Relaxed structures: C2/m Ni3Sn4(100) on I4/mcm Co2B(101)

3 cells of Ni3Sn4(100) on 4 of Co2B(101), with [010] along [1-1-1]; the film is strained by +1.8% and −0.5% in the plane and −0.4% along its normal. The learned potential PET-MAD placed the film on the substrate, for up to three pairs of terminations. DFT then relaxed up to 6 Å on each side of the interface, with the rest of the substrate held and the rest of the film rigid, and the same atoms of each slab alone.

The interface (28 B, 56 Co, 18 Ni and 24 Sn atoms), relaxed in r2SCAN+rVV10:
126
Lattice="4.0712 0 0 0.3521 15.6727 0 0 0 35.84" pbc="T T F"
Co 2.08 3.618 7.005
Co 3.186 7.536 7.005
Co 4.292 11.454 7.005
Co 1.327 15.372 7.005
B 2.011 1.522 7.267
B 3.117 5.44 7.267
B 4.223 9.358 7.267
B 1.257 13.276 7.267
Co 4.046 2.024 7.529
Co 1.081 5.943 7.529
Co 2.187 9.861 7.529
Co 3.293 13.779 7.529
Co 2.941 0.182 8.611
Co 4.046 4.101 8.611
Co 1.081 8.019 8.611
Co 2.187 11.937 8.611
B 0.905 0.685 8.873
B 2.011 4.603 8.873
B 3.117 8.521 8.873
B 4.223 12.44 8.873
Co 1.942 2.508 9.134
Co 3.047 6.426 9.134
Co 4.153 10.344 9.134
Co 1.188 14.262 9.134
Co 3.94 1.944 10.216
Co 0.974 5.862 10.216
Co 2.08 9.78 10.216
Co 3.186 13.698 10.216
B 0.905 3.766 10.478
B 2.011 7.684 10.478
B 3.117 11.603 10.478
B 4.223 15.521 10.478
Co 1.835 0.351 10.74
Co 2.941 4.269 10.74
Co 4.046 8.187 10.74
Co 1.081 12.105 10.74
Co 1.835 2.427 11.822
Co 2.941 6.345 11.822
Co 4.046 10.263 11.822
Co 1.081 14.181 11.822
B 3.87 2.929 12.084
B 0.905 6.847 12.084
B 2.011 10.766 12.084
B 3.117 14.684 12.084
Co 3.801 0.834 12.346
Co 0.836 4.752 12.346
Co 1.942 8.67 12.346
Co 3.047 12.588 12.346
Co 1.733 0.285 13.443
Co 3.933 8.106 13.394
Co 0.982 12.034 13.43
Co 2.834 4.186 13.458
B 2.768 2.094 13.72
B 3.884 6.005 13.652
B 0.908 9.938 13.658
B 2.034 13.866 13.679
Co 1.837 6.49 13.947
Co 2.947 10.435 13.937
Co 0.728 2.599 13.962
Co 4.066 14.349 13.96
Co 3.7 0.747 15.046
Co 1.808 8.585 14.965
Co 2.951 12.501 14.995
Co 0.7 4.679 15.054
B 3.828 9.098 15.265
B 1.647 1.267 15.368
B 2.733 5.192 15.407
B 0.919 13.001 15.353
Co 3.805 6.979 15.504
Co 2.679 3.099 15.611
Co 0.862 10.886 15.551
Co 1.975 14.837 15.566
Co 3.955 14.292 16.649
Co 0.602 2.551 16.66
Co 1.71 6.543 16.678
B 2.815 8.299 16.652
Co 2.85 10.376 16.748
B 3.961 12.191 16.736
B 1.701 4.481 16.838
B 0.64 0.423 16.886
Co 0.689 8.868 17.081
Co 2.686 0.99 17.194
Co 1.93 12.542 17.156
Co 3.786 4.988 17.253
Ni 1.91 14.729 18.119
Ni 2.404 3.28 18.236
Ni 2.558 8.51 18.517
Sn 0.464 7.03 18.99
Sn 4.246 13.011 18.997
Sn 0.347 2.04 19.133
Sn 2.371 10.522 19.85
Sn 2.509 4.998 20.083
Sn 2.629 15.617 20.279
Ni 2.383 13.037 20.655
Ni 2.337 2.507 20.8
Ni 2.474 7.604 20.785
Ni 0.38 11.502 21.307
Ni 0.454 6.147 21.448
Ni 0.249 1.01 21.548
Sn 0.411 8.914 21.826
Sn 0.336 3.624 22.039
Sn 0.461 14.055 22.054
Sn 2.478 11.762 23.067
Sn 2.284 1.36 23.209
Sn 2.435 6.575 23.156
Ni 0.356 5.165 23.983
Ni 0.474 10.389 23.983
Ni 0.591 15.614 23.983
Sn 2.379 3.791 24.845
Sn 2.496 9.016 24.845
Sn 2.614 14.24 24.845
Sn 0.291 1.425 26.022
Sn 0.409 6.649 26.022
Sn 0.526 11.873 26.022
Ni 0.336 4.072 26.453
Ni 0.453 9.296 26.453
Ni 0.571 14.52 26.453
Ni 2.344 2.538 27.188
Ni 2.461 7.763 27.188
Ni 2.579 12.987 27.188
Sn 2.396 5.193 27.958
Sn 2.514 10.418 27.958
Sn 2.631 15.642 27.958
Sn 0.318 2.986 28.891
Sn 0.436 8.21 28.891
Sn 0.553 13.434 28.891

The strained slab of C2/m Ni3Sn4(100) alone (18 Ni and 24 Sn atoms), relaxed in r2SCAN+rVV10:
42
Lattice="4.0712 0 0 0.3521 15.6727 0 0 0 25.6" pbc="T T F"
Sn 0.073 0.26 7.307
Ni 2.455 14.309 7.82
Ni 2.32 8.37 7.942
Ni 2.109 1.452 8.082
Sn 0.282 7.079 8.529
Sn 0.419 12.752 8.451
Sn 2.273 4.853 9.397
Sn 2.4 10.299 9.448
Sn 2.514 15.522 9.938
Ni 2.452 12.904 10.159
Ni 2.224 2.402 10.306
Ni 2.326 7.584 10.294
Ni 0.271 6.076 10.918
Ni 0.389 11.376 10.857
Ni 0.147 0.936 11.117
Sn 0.2 3.543 11.384
Sn 0.309 8.798 11.392
Sn 0.438 13.921 11.518
Sn 2.302 6.403 12.58
Sn 2.421 11.645 12.578
Sn 2.182 1.271 12.743
Ni 0.258 5.045 13.462
Ni 0.375 10.269 13.462
Ni 0.493 15.493 13.462
Sn 2.281 3.671 14.324
Sn 2.398 8.895 14.324
Sn 2.515 14.119 14.324
Sn 0.193 1.305 15.501
Sn 0.31 6.529 15.501
Sn 0.428 11.753 15.501
Ni 0.237 3.951 15.932
Ni 0.355 9.175 15.932
Ni 0.472 14.4 15.932
Ni 2.245 2.418 16.667
Ni 2.363 7.642 16.667
Ni 2.48 12.867 16.667
Sn 2.298 5.073 17.437
Sn 2.415 10.297 17.437
Sn 2.533 15.521 17.437
Sn 0.22 2.866 18.37
Sn 0.337 8.09 18.37
Sn 0.455 13.314 18.37

The interface (28 B, 56 Co, 18 Ni and 24 Sn atoms), relaxed in r2SCAN+rVV10:
126
Lattice="4.0712 0 0 0.3521 15.6727 0 0 0 35.84" pbc="T T F"
Co 2.08 3.618 6.951
Co 3.186 7.536 6.951
Co 4.292 11.454 6.951
Co 1.327 15.372 6.951
B 2.011 1.522 7.213
B 3.117 5.44 7.213
B 4.223 9.358 7.213
B 1.257 13.276 7.213
Co 4.046 2.024 7.475
Co 1.081 5.943 7.475
Co 2.187 9.861 7.475
Co 3.293 13.779 7.475
Co 2.941 0.182 8.557
Co 4.046 4.101 8.557
Co 1.081 8.019 8.557
Co 2.187 11.937 8.557
B 0.905 0.685 8.819
B 2.011 4.603 8.819
B 3.117 8.521 8.819
B 4.223 12.44 8.819
Co 1.942 2.508 9.081
Co 3.047 6.426 9.081
Co 4.153 10.344 9.081
Co 1.188 14.262 9.081
Co 3.94 1.944 10.162
Co 0.974 5.862 10.162
Co 2.08 9.78 10.162
Co 3.186 13.698 10.162
B 0.905 3.766 10.424
B 2.011 7.684 10.424
B 3.117 11.603 10.424
B 4.223 15.521 10.424
Co 1.835 0.351 10.686
Co 2.941 4.269 10.686
Co 4.046 8.187 10.686
Co 1.081 12.105 10.686
Co 1.835 2.427 11.768
Co 2.941 6.345 11.768
Co 4.046 10.263 11.768
Co 1.081 14.181 11.768
B 3.87 2.929 12.03
B 0.905 6.847 12.03
B 2.011 10.766 12.03
B 3.117 14.684 12.03
Co 3.801 0.834 12.292
Co 0.836 4.752 12.292
Co 1.942 8.67 12.292
Co 3.047 12.588 12.292
Co 1.727 0.269 13.352
Co 2.843 4.194 13.376
Co 3.949 8.114 13.4
Co 0.975 12.021 13.386
B 2.772 2.104 13.606
B 3.889 6.017 13.648
B 2.02 13.844 13.601
B 0.923 9.933 13.651
Co 0.738 2.592 13.885
Co 1.851 6.521 13.911
Co 2.953 10.427 13.918
Co 4.046 14.333 13.887
Co 3.68 0.744 14.914
Co 0.762 4.655 14.957
Co 1.844 8.6 15.007
Co 2.919 12.508 14.975
B 1.657 1.239 15.253
B 2.787 5.145 15.284
B 0.869 13.023 15.332
B 3.865 9.102 15.363
Co 2.705 3.035 15.495
Co 3.829 7 15.538
Co 0.852 10.94 15.529
Co 1.94 14.793 15.461
B 0.631 0.445 16.584
Co 0.628 2.494 16.614
Co 1.756 6.413 16.587
Co 2.858 10.46 16.673
B 3.878 12.326 16.738
Co 3.909 14.359 16.672
B 1.738 4.324 16.785
B 2.785 8.396 16.827
Co 2.644 0.885 17.079
Co 3.762 4.688 17.06
Co 1.88 12.862 17.149
Co 0.789 8.749 17.164
Sn 3.735 6.73 18.38
Sn 0.85 10.92 18.453
Ni 1.786 5.038 18.703
Sn 0.725 0.827 18.862
Ni 2.917 9.294 18.928
Ni 3.126 14.914 19.077
Sn 3.861 3.513 19.352
Sn 1.103 13.502 19.852
Sn 0.959 8.334 20.273
Sn 3.063 11.115 21.116
Sn 2.762 0.73 21.238
Sn 2.718 5.87 21.201
Ni 3.122 13.732 21.528
Ni 2.822 3.282 21.712
Ni 2.968 8.585 21.802
Ni 1.039 12.299 22.446
Ni 0.773 1.77 22.596
Ni 0.822 7.033 22.55
Sn 0.76 4.376 22.95
Sn 1.072 14.831 22.978
Sn 0.951 9.691 23.053
Sn 2.791 2.116 24.196
Sn 2.909 7.34 24.196
Sn 3.026 12.564 24.196
Ni 0.748 0.725 24.998
Ni 0.865 5.949 24.998
Ni 0.982 11.173 24.998
Sn 2.89 4.566 25.821
Sn 3.007 9.79 25.821
Sn 3.125 15.015 25.821
Sn 0.803 2.14 27.151
Sn 0.921 7.364 27.151
Sn 1.038 12.588 27.151
Ni 0.846 4.779 27.427
Ni 0.963 10.003 27.427
Ni 1.08 15.227 27.427
Ni 2.848 3.279 28.095
Ni 2.965 8.503 28.095
Ni 3.083 13.727 28.095
Sn 2.804 0.574 28.865
Sn 2.922 5.799 28.865
Sn 3.039 11.023 28.865

The strained slab of C2/m Ni3Sn4(100) alone (18 Ni and 24 Sn atoms), relaxed in r2SCAN+rVV10:
42
Lattice="4.0712 0 0 0.3521 15.6727 0 0 0 24" pbc="T T F"
Sn 0.675 0.379 6.791
Sn 0.792 5.604 6.791
Sn 0.91 10.828 6.791
Ni 2.828 4.37 7.667
Ni 2.946 9.594 7.667
Ni 3.063 14.818 7.667
Sn 0.792 2.871 8.35
Sn 0.91 8.095 8.35
Sn 1.027 13.319 8.35
Sn 2.787 0.67 9.581
Sn 2.904 5.894 9.581
Sn 3.022 11.118 9.581
Ni 2.834 3.256 10.026
Ni 2.952 8.48 10.026
Ni 3.069 13.704 10.026
Ni 0.773 1.794 10.882
Ni 0.891 7.018 10.882
Ni 1.008 12.242 10.882
Sn 0.824 4.369 11.359
Sn 0.941 9.593 11.359
Sn 1.058 14.817 11.359
Sn 2.808 2.097 12.548
Sn 2.925 7.321 12.548
Sn 3.043 12.546 12.548
Ni 0.764 0.706 13.35
Ni 0.881 5.931 13.35
Ni 0.999 11.155 13.35
Sn 2.906 4.548 14.173
Sn 3.024 9.772 14.173
Sn 3.141 14.996 14.173
Sn 0.82 2.121 15.502
Sn 0.937 7.345 15.502
Sn 1.054 12.569 15.502
Ni 0.862 4.76 15.779
Ni 0.979 9.984 15.779
Ni 1.097 15.208 15.779
Ni 2.864 3.26 16.447
Ni 2.982 8.485 16.447
Ni 3.099 13.709 16.447
Sn 2.821 0.556 17.217
Sn 2.938 5.78 17.217
Sn 3.055 11.004 17.217

The interface (28 B, 56 Co, 18 Ni and 24 Sn atoms), relaxed in r2SCAN+rVV10:
126
Lattice="4.0712 0 0 0.3521 15.6727 0 0 0 35.84" pbc="T T F"
Co 2.08 3.618 6.835
Co 3.186 7.536 6.835
Co 4.292 11.454 6.835
Co 1.327 15.372 6.835
B 2.011 1.522 7.097
B 3.117 5.44 7.097
B 4.223 9.358 7.097
B 1.257 13.276 7.097
Co 4.046 2.024 7.359
Co 1.081 5.943 7.359
Co 2.187 9.861 7.359
Co 3.293 13.779 7.359
Co 2.941 0.182 8.441
Co 4.046 4.101 8.441
Co 1.081 8.019 8.441
Co 2.187 11.937 8.441
B 0.905 0.685 8.703
B 2.011 4.603 8.703
B 3.117 8.521 8.703
B 4.223 12.44 8.703
Co 1.942 2.508 8.965
Co 3.047 6.426 8.965
Co 4.153 10.344 8.965
Co 1.188 14.262 8.965
Co 3.94 1.944 10.047
Co 0.974 5.862 10.047
Co 2.08 9.78 10.047
Co 3.186 13.698 10.047
B 0.905 3.766 10.309
B 2.011 7.684 10.309
B 3.117 11.603 10.309
B 4.223 15.521 10.309
Co 1.835 0.351 10.571
Co 2.941 4.269 10.571
Co 4.046 8.187 10.571
Co 1.081 12.105 10.571
Co 1.835 2.427 11.653
Co 2.941 6.345 11.653
Co 4.046 10.263 11.653
Co 1.081 14.181 11.653
B 3.87 2.929 11.915
B 0.905 6.847 11.915
B 2.011 10.766 11.915
B 3.117 14.684 11.915
Co 3.801 0.834 12.177
Co 0.836 4.752 12.177
Co 1.942 8.67 12.177
Co 3.047 12.588 12.177
Co 1.728 0.261 13.257
Co 2.838 4.185 13.265
Co 3.937 8.093 13.258
Co 0.976 12.027 13.271
B 2.766 2.085 13.513
B 3.881 6.013 13.519
B 0.904 9.935 13.505
B 2.031 13.844 13.495
Co 0.725 2.575 13.78
Co 1.846 6.492 13.793
Co 2.939 10.43 13.776
Co 4.058 14.318 13.788
Co 1.814 8.575 14.813
Co 3.668 0.727 14.855
Co 0.726 4.66 14.853
Co 2.912 12.497 14.891
B 3.838 9.082 15.145
B 1.637 1.213 15.169
B 2.753 5.148 15.207
B 0.892 12.979 15.251
Co 2.689 3.054 15.386
Co 3.821 6.981 15.41
Co 0.821 10.901 15.387
Co 1.958 14.795 15.378
Co 0.619 2.471 16.422
Co 3.95 14.298 16.437
Co 2.8 10.349 16.476
B 0.575 0.395 16.61
B 1.687 4.32 16.629
Co 1.757 6.414 16.574
B 2.747 8.344 16.572
B 3.932 12.166 16.659
Co 0.753 8.88 16.94
Co 3.729 4.752 16.983
Co 2.533 0.863 17.051
Co 1.9 12.53 17.114
Sn 3.886 7.026 18.26
Ni 4.176 10.97 18.391
Ni 0.33 0.293 18.548
Sn 3.678 2.77 18.692
Sn 4.071 13.479 18.778
Sn 2.102 9.526 19.19
Ni 3.774 5.097 19.637
Ni 2.069 12.14 19.791
Ni 1.817 1.566 20.03
Ni 1.905 6.95 19.96
Sn 2.09 14.733 20.506
Sn 1.736 4.134 20.578
Sn 4.122 11.525 21.335
Sn 3.842 1.238 21.633
Sn 3.94 6.673 21.591
Ni 2.065 12.959 22.339
Ni 1.815 2.587 22.503
Ni 1.909 7.856 22.48
Sn 3.964 9.282 23.211
Sn 4.108 14.341 23.216
Sn 3.856 4.014 23.258
Sn 1.752 1.031 24.407
Sn 1.869 6.255 24.407
Sn 1.987 11.479 24.407
Ni 1.826 3.651 24.922
Ni 1.943 8.875 24.922
Ni 2.061 14.099 24.922
Ni 3.883 5.13 25.677
Ni 4 10.355 25.677
Ni 4.117 15.579 25.677
Sn 3.835 2.535 26.223
Sn 3.952 7.759 26.223
Sn 4.07 12.983 26.223
Sn 1.844 4.729 27.433
Sn 1.961 9.954 27.433
Sn 2.079 15.178 27.433
Ni 3.768 0.969 28.089
Ni 3.885 6.193 28.089
Ni 4.003 11.417 28.089
Sn 1.73 2.174 28.994
Sn 1.848 7.399 28.994
Sn 1.965 12.623 28.994

The strained slab of C2/m Ni3Sn4(100) alone (18 Ni and 24 Sn atoms), relaxed in r2SCAN+rVV10:
42
Lattice="4.0712 0 0 0.3521 15.6727 0 0 0 24" pbc="T T F"
Sn 3.878 2.426 6.884
Sn 3.996 7.65 6.884
Sn 4.113 12.874 6.884
Ni 3.926 5.135 7.529
Ni 4.044 10.359 7.529
Ni 4.161 15.584 7.529
Ni 1.814 1.414 8.209
Ni 1.931 6.638 8.209
Ni 2.049 11.863 8.209
Sn 1.879 4.019 8.493
Sn 1.997 9.243 8.493
Sn 2.114 14.467 8.493
Sn 3.853 1.138 9.845
Sn 3.971 6.362 9.845
Sn 4.088 11.587 9.845
Ni 1.824 2.547 10.622
Ni 1.942 7.772 10.622
Ni 2.059 12.996 10.622
Sn 3.866 3.945 11.454
Sn 3.983 9.17 11.454
Sn 4.1 14.394 11.454
Sn 1.761 1.017 12.63
Sn 1.878 6.242 12.63
Sn 1.996 11.466 12.63
Ni 1.835 3.638 13.145
Ni 1.952 8.862 13.145
Ni 2.07 14.086 13.145
Ni 3.892 5.117 13.9
Ni 4.009 10.341 13.9
Ni 4.127 15.566 13.9
Sn 3.844 2.522 14.446
Sn 3.961 7.746 14.446
Sn 4.079 12.97 14.446
Sn 1.853 4.716 15.656
Sn 1.97 9.94 15.656
Sn 2.088 15.165 15.656
Ni 3.777 0.956 16.311
Ni 3.894 6.18 16.311
Ni 4.012 11.404 16.311
Sn 1.739 2.161 17.216
Sn 1.857 7.385 17.216
Sn 1.974 12.609 17.216
